Relaxed structures: amorphous Ge24Sb22Si6Te48

A learned potential made each cell by melting and quenching, and set its density. DFT then relaxed only the atoms.

A cell of the glass (Ge19Sb18Si5Te39), relaxed in r2SCAN-D3:
81
Lattice="13.839 0 0 0 13.839 0 0 0 13.839" pbc="T T T"
Ge 0.375 2.886 0.213
Te 11.277 9.483 0.299
Te 7.782 5.359 0.361
Sb 3.321 10.026 0.593
Ge 3.569 5.768 0.693
Sb 11.839 13.692 0.85
Ge 13.185 6.467 1.261
Sb 8.857 1.297 1.422
Te 2.286 1.07 1.49
Ge 0.493 12.905 1.59
Ge 10.465 3.453 1.757
Te 1.403 4.734 2.013
Te 5.717 8.454 2.13
Ge 5.774 5.66 2.193
Te 12.695 2.127 2.432
Te 6.353 2.479 2.361
Te 1.847 8.504 2.514
Ge 11.925 10.681 2.577
Te 6.427 12.241 2.726
Sb 8.728 8.57 2.782
Te 9.236 11.346 3.102
Te 3.548 11.672 3.248
Ge 0.547 11.378 3.626
Ge 10.148 4.841 3.747
Sb 12.429 6.23 3.883
Ge 7.732 5.598 3.961
Ge 3.939 9.09 4.219
Te 9.46 0.743 4.334
Te 11.344 8.76 4.38
Ge 6.66 0.49 4.481
Te 7.656 7.872 5.326
Te 13.554 13.487 5.44
Te 4.085 5.848 5.514
Te 3.431 1.777 5.577
Sb 10.056 3.139 5.841
Te 7.276 3.866 6.003
Te 0.295 4.207 6.086
Te 5.086 11.86 6.431
Si 2.739 3.994 6.599
Te 1.529 10.001 6.657
Si 1.793 0.289 6.857
Te 10.729 10.957 7.138
Ge 13.305 11.53 7.332
Te 10.858 6.461 7.398
Si 2.824 12.055 7.56
Ge 7.639 5.854 7.801
Te 8.021 0.123 7.929
Ge 5.121 6.15 7.987
Ge 13.381 5.739 8.111
Sb 7.603 9.492 8.32
Si 6.617 11.912 8.444
Te 0.674 1.439 8.727
Sb 10.597 13.232 8.82
Te 3.315 4.476 9.021
Te 4.974 8.572 9.05
Sb 1.26 7.467 9.424
Te 4.936 1.216 9.698
Si 10.338 5.575 9.69
Te 8.271 4.146 9.822
Sb 13.542 11.902 10.022
Te 12.48 4.262 10.177
Sb 12.837 9.083 10.192
Sb 2.773 11.72 10.161
Ge 5.514 12.62 10.455
Ge 8.666 9.796 10.761
Sb 2.517 0.63 11.067
Te 10.219 11.949 11.333
Te 9.886 7.452 11.443
Sb 0.726 5.929 11.77
Sb 7.058 6.717 11.903
Te 12.339 0.791 12.189
Te 7.744 1.756 12.413
Sb 7.327 12.691 12.391
Te 3.234 7.598 12.485
Te 4.049 3.914 12.65
Te 7.079 9.532 12.822
Sb 13.729 8.594 12.899
Te 1.08 11.556 13.279
Sb 4.037 13.514 13.492
Ge 5.434 1.945 13.693
Te 11.574 4.819 13.691

A cell of the glass (Ge20Sb18Si5Te39), relaxed in r2SCAN-D3:
82
Lattice="13.8843 0 0 0 13.8843 0 0 0 13.8843" pbc="T T T"
Te 11.799 10.641 0.072
Ge 10.994 3.885 0.452
Te 5.522 0.347 0.557
Si 13.841 0.371 0.631
Te 5.566 4.598 0.692
Sb 0.232 4.956 0.931
Te 1.745 12.568 1.148
Si 9.959 0.111 1.252
Sb 12.871 7.515 1.441
Sb 2.752 6.434 1.907
Sb 1.453 8.97 2.04
Te 8.631 11.817 1.988
Ge 8.86 6.336 2.138
Si 6.472 6.216 2.444
Te 13.317 1.943 2.559
Ge 7.408 2.957 2.64
Si 6.437 13.092 2.593
Te 5.301 8.36 2.69
Te 9.928 4.148 3.167
Te 3.64 1.907 3.425
Te 9.832 8.305 3.494
Ge 2.454 13.454 3.492
Sb 10.945 0.742 3.601
Te 12.381 12.188 3.807
Te 4.591 11.801 3.872
Te 7.598 0.658 4.349
Te 6.159 4.821 4.485
Te 0.232 5.188 4.595
Te 13.461 9.115 5.025
Ge 0.5 13.284 5.172
Ge 5.051 0.699 5.581
Te 3.426 7.531 5.744
Sb 2.147 3.46 5.839
Ge 10.121 11.188 5.895
Sb 9.867 7.024 6.061
Ge 0.913 7.237 6.261
Ge 12.149 5.231 6.439
Ge 0.148 1.658 6.474
Ge 11.378 9.197 6.646
Sb 1.352 11.261 6.672
Te 11.588 2.709 6.753
Te 7.011 8.171 6.781
Te 5.404 2.973 7.257
Ge 8.048 3.819 7.268
Ge 4.852 11.027 7.279
Te 3.32 13.241 7.633
Ge 8.473 10.268 7.696
Te 11.065 12.95 7.654
Te 7.031 12.419 7.937
Ge 3.656 6.932 8.432
Ge 7.352 6.054 8.456
Te 2.115 4.671 8.626
Sb 13.615 6.196 8.573
Sb 13.397 11.888 8.856
Te 0.883 1.112 8.996
Te 12.282 9.274 9.114
Te 9.658 6.711 9.549
Sb 5.988 1.357 9.591
Te 8.542 2.559 9.652
Te 2.367 8.958 9.73
Si 4.538 10.377 9.66
Sb 8.957 9.42 10.276
Sb 5.615 6.44 10.474
Ge 6.277 9.051 10.783
Ge 13.094 1.831 10.936
Te 11.99 4.166 11.082
Te 3.963 12.436 11.108
Te 11.401 13.758 11.264
Te 4.732 2.841 11.598
Te 8.238 12.319 11.711
Sb 0.664 5.35 11.991
Sb 7.079 4.461 12.147
Sb 13.148 7.837 12.451
Te 1.131 1.644 12.691
Ge 5.858 12.11 12.842
Te 3.349 6.885 13.035
Sb 1.76 9.231 12.983
Sb 9.028 10.12 13.335
Te 5.687 9.493 13.378
Te 9.642 6.228 13.522
Te 8.929 1.975 13.811
Ge 11.772 13.232 13.772

A cell of the glass (Ge19Sb18Si5Te39), relaxed in r2SCAN-D3:
81
Lattice="13.839 0 0 0 13.839 0 0 0 13.839" pbc="T T T"
Te 11.41 3.007 0.778
Te 8.084 4.847 0.792
Te 10.719 12.806 0.817
Te 13.541 7.048 0.97
Sb 0.817 11.714 1.005
Te 4.77 12.368 1.273
Te 9.395 8.6 1.419
Te 3.525 5.827 1.496
Sb 6.142 6.954 1.503
Sb 7.379 10.64 1.812
Ge 1.445 3.468 2.194
Ge 2.851 11.309 2.732
Te 7.319 0.927 2.756
Ge 13.001 2.459 2.812
Te 2.48 1.202 2.993
Sb 9.164 12.505 3.182
Si 13.134 6.94 3.468
Te 3.556 8.898 3.497
Te 12.317 0.066 3.733
Te 10.887 5.885 3.983
Te 13.316 9.429 3.994
Sb 9.123 2.608 4.143
Te 7.209 4.694 4.239
Ge 4.912 13.728 4.248
Ge 12.498 3.835 4.816
Te 0.839 5.384 4.77
Sb 10.695 10.012 4.858
Te 6.634 11.671 5.071
Sb 3.944 3.509 5.199
Te 2.554 12.218 5.283
Te 6.784 8.159 5.536
Si 3.403 9.846 5.856
Ge 11.555 0.494 6.217
Te 5.473 1.491 6.379
Te 1.674 2.19 6.539
Sb 9.994 7.621 6.515
Te 8.992 1.269 6.597
Ge 6.654 5.789 6.637
Ge 11.081 11.865 6.839
Te 1.588 8.42 6.851
Ge 12.655 2.657 7.091
Ge 4.454 5.024 7.329
Ge 5.354 9.469 7.333
Ge 6.755 11.488 7.645
Te 12.32 6.522 7.75
Ge 10.696 4.338 7.982
Ge 2.925 6.679 8.246
Si 9.117 11.432 8.224
Te 13.07 11.087 8.391
Te 8.242 5.549 8.628
Te 9.555 9.087 9.106
Sb 4.944 3.192 9.243
Sb 0.68 0.344 9.326
Sb 2.08 2.943 9.345
Ge 0.957 5.487 9.337
Te 2.776 12.293 9.365
Te 4.683 8.191 9.493
Sb 6.023 13.347 9.497
Ge 12.252 8.762 9.811
Te 8.958 13.214 9.997
Sb 11.272 3.397 10.511
Ge 11.779 12.154 10.737
Te 8.519 2.835 10.935
Te 5.64 11.368 11.478
Te 1.567 6.865 11.577
Ge 5.114 4.29 11.684
Sb 7.494 5.594 11.843
Te 13.579 0.016 11.917
Te 11.475 5.831 11.866
Si 3.196 11.965 11.895
Te 11.951 10.055 12.436
Sb 9.141 9.38 12.567
Ge 3.081 5.189 12.847
Te 5.936 8.029 12.823
Te 5.301 1.992 13.006
Te 2.029 9.977 12.953
Te 1.158 3.321 13.069
Sb 8.309 12.132 13.346
Sb 8.021 1.981 13.688
Si 12.899 4.835 13.696
Sb 2.565 13.765 13.761

A cell of the glass (Ge20Sb18Si5Te39), relaxed in r2SCAN-D3:
82
Lattice="13.8843 0 0 0 13.8843 0 0 0 13.8843" pbc="T T T"
Ge 9.853 4.593 0.174
Sb 1.332 8.635 0.266
Si 5.21 1.465 0.38
Te 9.352 11.216 0.383
Sb 11.075 8.976 0.506
Te 11.143 2.061 0.608
Ge 13.293 10.476 0.624
Te 7.385 0.23 0.718
Ge 5.939 5.482 0.651
Te 1.348 3.714 0.877
Te 1.679 13.515 0.948
Te 5.146 11.143 1.515
Te 7.882 4.185 2.097
Sb 3.484 8.807 2.2
Te 12.32 6.558 2.364
Te 7.886 8.434 2.437
Te 4.519 2.023 2.645
Sb 10.183 12.163 2.981
Ge 3.388 12.822 3.064
Te 12.924 11.076 3.183
Sb 0.289 4.562 3.323
Sb 11.233 3.211 3.641
Te 13.145 0.953 3.709
Sb 8.849 6.307 4.003
Sb 9.044 1.298 4.082
Te 2.238 10.438 4.08
Te 2.391 6.333 4.174
Ge 12.701 8.418 4.23
Ge 9.025 10.039 4.229
Te 6.34 12.89 4.637
Ge 1.668 0.082 4.787
Sb 5.308 8.758 5.265
Te 2.733 2.361 5.644
Te 7.399 2.905 5.709
Ge 0.515 7.288 5.741
Te 6.638 6.285 5.769
Te 10.509 8.548 5.764
Ge 7.162 10.638 5.778
Te 10.276 13.374 6.062
Te 11.157 4.032 6.35
Sb 12.706 0.925 6.617
Ge 6.36 0.719 6.674
Te 0.748 12.811 7.003
Ge 13.348 5.399 7.051
Te 1.491 8.948 7.536
Sb 3.949 1.075 7.817
Sb 4.381 8.643 8.042
Sb 3.306 5.446 8.138
Ge 7.178 11.443 8.145
Te 4.559 11.458 8.446
Sb 8.171 0.004 8.5
Sb 1.006 3.775 8.628
Te 11.794 6.81 8.616
Te 5.173 3.464 8.721
Te 7.896 8 8.731
Te 11.903 10.874 8.713
Ge 11.787 4.144 9.783
Ge 13.464 8.771 9.825
Te 8.95 3.827 9.864
Ge 7.962 10.218 10.112
Te 12.054 1.061 10.158
Sb 7.019 5.924 10.381
Te 1.764 5.701 10.515
Si 10.284 10.77 10.602
Te 6.367 0.052 10.729
Te 1.221 11.327 10.871
Te 2.529 1.443 11.274
Te 10.97 8.517 11.615
Te 4.323 8.298 11.719
Ge 0.015 1.076 12.062
Sb 10.74 12.924 12.118
Ge 8.428 0.616 12.233
Te 12.519 5.116 12.179
Ge 8.477 3.116 12.429
Sb 6.452 10.046 12.381
Si 2.681 10.102 12.529
Te 5.723 3.464 12.656
Te 7.778 6.806 12.937
Ge 13.742 12.479 12.894
Ge 4.369 11.728 12.956
Si 3.563 0.131 13.178
Si 13.208 3.02 13.393

A cell of the glass (Ge20Sb18Si5Te40), relaxed in r2SCAN-D3:
83
Lattice="13.9483 0 0 0 13.9483 0 0 0 13.9483" pbc="T T T"
Te 6.326 10.463 0.163
Sb 0.283 0.289 0.621
Sb 7.292 0.571 0.695
Te 10.908 5.874 0.702
Sb 11.751 3.188 0.947
Sb 8.133 8.451 0.937
Ge 2.731 10.943 0.859
Sb 1.191 3.82 1.05
Sb 0.005 11.435 0.998
Ge 3.639 7.026 1.061
Sb 5.272 2.674 1.706
Sb 12.937 7.548 1.805
Te 7.469 4.469 1.945
Sb 10.917 11.254 2.194
Te 4.348 13.108 2.507
Te 3.309 4.872 2.629
Ge 6.019 11.1 2.652
Te 1.571 1.444 2.765
Te 2.574 8.938 2.778
Ge 8.407 11.669 3.259
Sb 8.117 0.485 3.412
Si 10.966 3.13 3.451
Si 8.638 3.116 3.702
Te 5.985 7.153 3.743
Te 13.888 5.866 3.864
Si 4.88 9.354 3.879
Te 11.57 9.412 4.142
Ge 5.716 0.129 4.504
Te 11.472 0.876 4.487
Si 11.714 4.956 4.765
Sb 9.605 6.55 4.912
Te 4.905 2.477 4.957
Te 8.518 11.035 5.791
Te 2.001 13.419 5.795
Te 8.389 4.142 5.998
Ge 5.072 5.558 6.066
Sb 0.777 10.942 6.092
Ge 6.218 12.243 6.136
Te 0.955 3.248 6.228
Te 4.433 10.306 6.177
Te 2.693 6.852 6.588
Ge 11.543 1.78 6.942
Ge 12.431 4.066 6.906
Te 12.207 11.936 6.981
Te 12.923 7.821 7.151
Ge 10.394 7.314 7.407
Ge 1.487 1.019 7.905
Te 6.567 6.957 7.88
Ge 13.03 0.222 8.104
Te 4.364 3.353 8.305
Ge 2.009 4.797 8.251
Te 6.246 13.27 8.517
Ge 4.179 8.273 8.561
Te 1.554 10.048 8.718
Te 9.556 1.688 8.837
Sb 9.001 12.759 8.845
Te 10.122 5.292 9.131
Te 9.524 9.207 9.076
Ge 12.877 5.208 9.222
Ge 12.637 9.611 9.236
Ge 2.722 12.417 9.21
Sb 5.798 5.094 10.026
Ge 11.796 0.947 10.2
Te 5.925 9.984 10.551
Te 3.523 6.525 10.767
Te 0.825 13.341 10.975
Te 12.796 3.166 11.115
Te 13.067 7.562 11.083
Ge 3.813 11.377 11.185
Sb 10.289 7.5 11.284
Te 8.621 12.616 11.629
Sb 13.083 11.306 12.179
Sb 2.336 3.078 12.344
Ge 4.965 8.227 12.419
Te 2.304 9.588 12.468
Te 4.586 13.529 12.493
Sb 11.09 13.613 12.499
Si 2.233 0.495 12.809
Te 5.081 3.306 12.772
Te 7.357 6.754 12.778
Te 9.289 2.25 13.562
Te 10.566 9.653 13.789
Te 1.181 6.679 13.885

A cell of the glass (Ge19Sb18Si5Te39), relaxed in r2SCAN-D3:
81
Lattice="13.839 0 0 0 13.839 0 0 0 13.839" pbc="T T T"
Ge 13.217 2.747 0.114
Sb 7.767 2.77 0.128
Te 3.035 9.512 0.478
Ge 5.834 8.567 0.725
Ge 12.213 4.913 0.837
Sb 0.905 12.514 0.914
Sb 3.953 2.21 1.033
Te 9.004 8.23 0.999
Sb 0.365 6.718 1.07
Ge 9.935 10.813 1.377
Te 5.267 13.492 1.518
Te 9.668 0.309 2.328
Sb 0.109 1.349 2.328
Te 6.234 3.211 2.438
Te 7.473 11.139 2.634
Te 3.006 4.891 2.979
Sb 2.74 8.68 3.182
Si 9.8 7.623 3.339
Ge 0.67 3.863 3.446
Te 5.479 7.618 3.415
Ge 11.476 1.867 3.482
Sb 11.738 4.682 3.506
Te 8.86 5.329 3.651
Te 12.659 11.303 3.726
Te 12.262 7.616 3.841
Ge 8.758 12.751 4.33
Te 3.221 11.046 4.689
Sb 6.669 9.765 4.962
Si 9.152 8.969 5.148
Sb 6.496 0.061 5.234
Sb 0.809 12.512 5.319
Sb 3.544 1.798 5.489
Sb 10.583 11.187 5.756
Te 10.983 1.269 6.042
Te 1.053 3.219 6.021
Sb 8.076 2.319 6.065
Ge 2.752 5.454 6.206
Te 5.421 3.81 6.251
Te 1.084 7.662 6.416
Te 9.283 7.491 7.191
Te 12.103 4.856 7.358
Te 5.26 7.872 7.582
Ge 2.667 9.722 7.585
Ge 6.647 13.032 7.764
Ge 12.936 0.148 7.906
Ge 11.374 9.021 7.889
Te 0.371 11.325 7.866
Te 3.147 0.825 8.042
Te 8.236 10.952 8.13
Ge 13.073 7.153 8.21
Te 7.796 1.38 8.774
Te 4.571 11.845 8.927
Si 6.147 9.81 9.005
Te 2.678 4.934 9.051
Sb 5.105 3.174 9.164
Te 11.028 12.979 9.5
Ge 12.647 4.221 9.829
Ge 3.859 7.167 9.764
Te 7.143 5.146 9.858
Te 0.036 1.812 10.03
Te 2.358 9.187 10.337
Ge 13.685 6.37 10.569
Te 10.743 9.449 10.586
Ge 12.796 11.346 10.745
Te 10.326 3.808 10.923
Si 5.73 6.691 11.202
Te 6.795 8.967 11.33
Te 6.052 0.294 11.589
Ge 11.89 7.454 11.887
Sb 11.813 1.321 12.038
Sb 1.784 6.157 12.445
Te 2.261 13.226 12.425
Ge 5.389 2.859 12.526
Te 1.677 3.402 12.807
Sb 4.653 11.878 13.042
Sb 10.176 5.742 13.07
Te 8.613 11.932 13.062
Te 12.288 12.532 13.378
Te 5.378 6.043 13.601
Si 7.35 0.187 13.788
Te 12.877 8.894 13.804
